Relaxed surfaces of BiSnTe3 (R-3)

Miller indices refer to the conventional cell with roughly a = 7.5 Å, c = 21.6 Å. A slab's termination, or an adsorbate's site, needn't be the most stable one. Unless it was free, the lattice is the bulk crystal's, which may come from another functional.

A (0001) slab (4 Bi, 4 Sn and 12 Te atoms), relaxed in r2SCAN+rVV10:
20
Lattice="7.5006 0 0 -3.7503 6.4957 0 0 0 25.9384" pbc="T T F"
Te 2.674 0.016 7.213
Te 6.149 2.308 7.213
Te 2.427 4.171 7.213
Sn 0 0 7.934
Bi 3.75 2.165 9.277
Bi 0 4.33 9.264
Sn 0 0 10.676
Te 1.324 2.335 11.354
Te -2.39 4.182 11.354
Te 1.066 6.475 11.354
Te 2.39 0.149 14.585
Te 6.177 1.996 14.585
Te 2.684 4.351 14.585
Sn 0 4.33 15.263
Bi 0 0 16.674
Bi 3.75 2.165 16.661
Sn 0 4.33 18.004
Te 5.073 0.159 18.725
Te 1.351 2.023 18.725
Te 4.826 4.314 18.725
